Relaxed surfaces of IrB (I41md)

Miller indices refer to the conventional cell with roughly a = 2.8 Å, c = 10.7 Å. A slab's termination, or an adsorbate's site, needn't be the most stable one. Unless it was free, the lattice is the bulk crystal's, which may come from another functional.

A (103) slab (14 B and 14 Ir atoms), relaxed in r2SCAN with the first 12 atoms held:
28
Lattice="2.8384 0 0 -1.4192 6.7658 0 0 0 28.6265" pbc="T T F"
Ir 0 5.233 11.572
Ir 1.419 1.404 12.123
B 1.419 3.619 12.091
B 1.419 6.556 12.643
Ir 0 3.447 13.778
B 1.419 1.833 14.297
Ir 0 6.383 14.329
B 1.419 4.77 14.849
Ir 0 1.661 15.984
B 1.419 0.047 16.503
Ir 0 4.597 16.535
B 1.419 2.983 17.055
Ir 1.419 2.039 7.341
B 0 0.405 7.458
Ir 1.419 5.059 7.847
B 0 3.505 8.035
Ir 1.419 0.264 9.395
B 1.419 5.418 9.85
Ir 1.419 3.168 9.991
B 0 1.596 10.411
Ir 1.419 6.629 18.173
Ir 0 2.849 18.701
B 0 5.034 18.816
B 1.419 1.215 19.26
Ir 1.419 4.787 20.499
Ir 0 1.033 20.86
B 0 3.127 20.995
B 0 6.273 21.325

A (105) slab (14 B and 14 Ir atoms), relaxed in r2SCAN with the first 12 atoms held:
28
Lattice="2.8384 0 0 -1.4192 8.8319 0 0 0 25.8266" pbc="T T F"
Ir 0 5.833 10.54
B 1.419 4.141 10.64
Ir 0 8.539 11.807
B 1.419 6.847 11.907
Ir 0 3.553 12.23
B 1.419 1.861 12.329
Ir 0 6.258 13.497
B 1.419 4.566 13.597
Ir 0 1.272 13.92
B 0 8.412 14.019
Ir 0 3.978 15.187
B 1.419 2.285 15.287
Ir 1.419 1.618 7.333
B 0 0.136 7.416
B 0 2.699 8.542
Ir 1.419 4.252 8.602
B 1.419 6.316 8.708
Ir 0 7.997 8.759
B 0 0.247 10.195
Ir 1.419 1.892 10.185
Ir 1.419 7.835 15.589
B 0 6.128 15.768
Ir 0 1.751 16.84
B 1.419 0.112 17.038
Ir 1.419 5.396 17.348
B 0 3.709 17.468
Ir 1.419 8.119 18.418
B 0 6.61 18.492

A (102) slab (36 B and 36 Ir atoms), relaxed in r2SCAN with the first 28 atoms held:
72
Lattice="5.6769 0 0 0 11.9507 0 0 0 25.5598" pbc="T T F"
B 0 1.111 10.907
B 2.838 1.111 10.907
B 0 10.074 10.907
B 2.838 10.074 10.907
Ir 0 4.914 11.347
Ir 2.838 4.914 11.347
Ir 0 7.902 11.347
Ir 2.838 7.902 11.347
B 1.419 3.424 12.155
B 4.258 3.424 12.155
B 1.419 6.412 12.155
B 4.258 6.412 12.155
Ir 1.419 1.253 12.596
Ir 4.258 1.253 12.596
Ir 1.419 10.216 12.596
Ir 4.258 10.216 12.596
B 0 8.725 13.404
B 2.838 8.725 13.404
B 0 11.713 13.404
B 2.838 11.713 13.404
Ir 0 3.566 13.845
Ir 2.838 3.566 13.845
Ir 0 6.554 13.845
Ir 2.838 6.554 13.845
B 1.419 2.076 14.653
B 4.258 2.076 14.653
B 1.419 5.063 14.653
B 4.258 5.063 14.653
B 4.251 5.893 7.327
Ir 4.257 0.896 7.747
Ir 1.417 0.992 7.712
Ir 1.42 3.917 7.82
Ir 4.261 3.925 7.842
B 4.257 10.663 7.928
B 0.177 11.339 8.062
B 2.664 11.346 8.079
B 0.006 2.482 8.309
B 2.837 2.485 8.29
B 1.419 7.93 8.336
Ir 2.855 6.435 8.731
Ir 5.652 6.434 8.726
Ir 2.87 9.322 8.905
Ir 5.648 9.323 8.902
B 1.416 4.986 9.542
B 4.26 4.77 9.695
B 4.258 7.809 9.693
Ir 1.418 11.561 10.119
Ir 1.421 2.586 10.203
Ir 4.258 2.557 10.202
Ir 4.257 11.559 10.177
Ir 1.415 11.884 15.019
Ir 4.262 11.881 15.024
Ir 1.419 8.846 15.055
Ir 4.256 8.845 15.053
B -0.001 10.312 15.918
B 2.838 10.383 15.879
B 2.836 7.315 16.05
B 0 7.375 16.068
Ir 5.676 5.161 16.326
Ir 2.842 2.145 16.388
Ir 0.003 2.154 16.389
Ir 2.838 5.052 16.351
B 1.365 3.674 16.963
B 4.313 3.675 16.966
B 1.491 0.673 17.232
B 4.172 0.667 17.232
Ir 1.425 10.622 17.431
Ir 4.25 10.617 17.434
Ir 1.42 7.738 17.627
Ir 4.256 7.734 17.626
B 2.832 6.358 17.895
B 2.837 9.244 18.142

A (107) slab (16 B and 16 Ir atoms), relaxed in r2SCAN with the first 14 atoms held:
32
Lattice="2.8384 0 0 -1.4192 11.2402 0 0 0 24.1024" pbc="T T F"
Ir 1.419 11.165 9.971
B 1.419 3.229 10.148
Ir 0 4.918 10.303
B 0 6.968 11.143
Ir 1.419 8.656 11.299
B 1.419 0.721 11.475
Ir 0 2.409 11.631
B 0 4.459 12.471
Ir 1.419 6.147 12.627
B 0 9.452 12.803
Ir 1.419 11.14 12.959
B 0 1.951 13.799
Ir 1.419 3.639 13.955
B 0 6.943 14.131
B 1.419 3.404 7.303
Ir 0 4.891 7.341
B 1.419 8.445 7.744
Ir 0 9.896 7.822
B 1.419 0.694 8.253
Ir 0 2.344 8.567
B 1.419 5.678 8.74
Ir 0 7.311 8.943
B 0 9.489 9.821
Ir 1.419 8.649 14.227
Ir 1.419 1.082 15.309
B 1.419 10.61 15.267
B 0 4.556 15.54
Ir 1.419 6.218 15.576
B 1.419 8.049 16.525
B 0 2.126 16.607
Ir 0 9.621 16.558
Ir 1.419 3.614 16.831

A (116) slab (32 B and 32 Ir atoms), relaxed in r2SCAN with the first 24 atoms held:
64
Lattice="8.0283 0 0 0 7.994 0 0 0 24.8815" pbc="T T F"
Ir 2.007 0.432 10.499
Ir 6.021 0.432 10.499
Ir 3.011 4.429 10.499
Ir 7.025 4.429 10.499
B 3.011 2.307 11.121
B 7.025 2.307 11.121
B 2.007 6.304 11.121
B 6.021 6.304 11.121
Ir 1.004 2.918 11.819
Ir 5.018 2.918 11.819
Ir 0 6.914 11.819
Ir 4.014 6.914 11.819
B 1.004 0.796 12.441
B 5.018 0.796 12.441
B 0 4.793 12.441
B 4.014 4.793 12.441
Ir 3.011 1.406 13.139
Ir 7.025 1.406 13.139
Ir 2.007 5.403 13.139
Ir 6.021 5.403 13.139
B 2.007 3.281 13.761
B 6.021 3.281 13.761
B 3.011 7.278 13.761
B 7.025 7.278 13.761
B 4.974 0.096 7.998
Ir 6.086 3.508 8.014
B 0.044 4.093 7.998
Ir 6.96 7.505 8.014
B 6.079 1.474 8.106
Ir 1.967 3.515 8.076
B 6.967 5.471 8.106
Ir 3.051 7.512 8.076
B 2.02 1.407 8.347
B 2.998 5.404 8.347
Ir 4.062 1.898 9.09
Ir 0.956 5.895 9.09
Ir 7.99 1.86 9.151
Ir 5.056 5.857 9.151
B 4.98 3.793 9.704
B 0.038 7.79 9.704
B 1.004 3.805 9.829
B 4.014 7.802 9.829
Ir 0 3.912 14.387
Ir 4.016 3.903 14.397
Ir 1.002 7.9 14.397
Ir 5.017 7.909 14.387
B 0.04 1.807 15.04
B 4.978 5.804 15.04
B 4.072 1.81 15.124
B 0.945 5.807 15.124
Ir 6.064 2.449 15.791
Ir 2.107 2.457 15.76
Ir 6.982 6.446 15.791
Ir 2.91 6.454 15.76
B 2.032 0.268 16.545
B 2.986 4.265 16.545
B 6.153 0.266 16.62
B 6.893 4.263 16.62
Ir 4.072 0.744 16.883
Ir 0.093 0.955 16.884
Ir 0.946 4.741 16.883
Ir 4.925 4.952 16.884
B 0.022 2.923 17.118
B 4.996 6.92 17.118

A (114) slab (28 B and 28 Ir atoms), relaxed in r2SCAN with the first 20 atoms held:
56
Lattice="6.913 0 0 -2.3309 7.6825 0 0 0 25.4873" pbc="T T F"
Ir 1.083 2.426 10.913
Ir -0.083 6.267 10.913
B 3.251 2.035 11.148
B 2.086 5.876 11.148
Ir 4.539 0.328 11.711
Ir 3.374 4.17 11.711
B 6.125 1.858 11.946
B 4.959 5.7 11.946
Ir 0.5 0.152 12.509
Ir -0.666 3.993 12.509
B 1.503 3.602 12.744
B 0.337 7.443 12.744
Ir 2.791 1.895 13.306
Ir 1.626 5.737 13.306
B 4.377 3.425 13.541
B 3.211 7.267 13.541
Ir 5.665 1.719 14.104
Ir 4.499 5.56 14.104
B 0.92 1.328 14.339
B -0.245 5.169 14.339
B 4.822 1.453 7.692
B 5.802 2.908 7.92
Ir 2.393 7.11 7.941
Ir 3.525 3.089 7.968
B 4.454 6.505 8.034
Ir -0.044 1.094 8.538
B 0.444 6.37 8.536
B 1.547 2.584 8.582
Ir -1.185 4.867 8.59
Ir 2.699 0.858 9.317
Ir 1.591 4.723 9.31
B 3.807 4.371 9.49
B 5.014 0.491 9.608
Ir 5.142 2.589 10.213
Ir 3.973 6.441 10.207
B 0.964 0.294 10.332
B -0.186 4.153 10.358
Ir -0.132 7.311 14.824
Ir 1.023 3.469 14.874
B 3.816 1.083 15.132
B 2.652 4.961 15.154
Ir 3.922 3.223 15.624
Ir 2.777 7.112 15.632
B -1.983 6.735 15.911
B -0.797 2.928 15.985
Ir 0.579 1.242 16.472
Ir -0.638 5.11 16.504
B 2.052 2.688 16.875
Ir 3.336 0.892 17.145
Ir 2.239 4.763 17.138
B 0.945 6.392 17.226
B -0.631 7.221 17.432
B 4.256 4.488 17.666
B 5.363 0.617 17.763
Ir 5.418 2.722 17.821
Ir 4.334 6.649 17.855
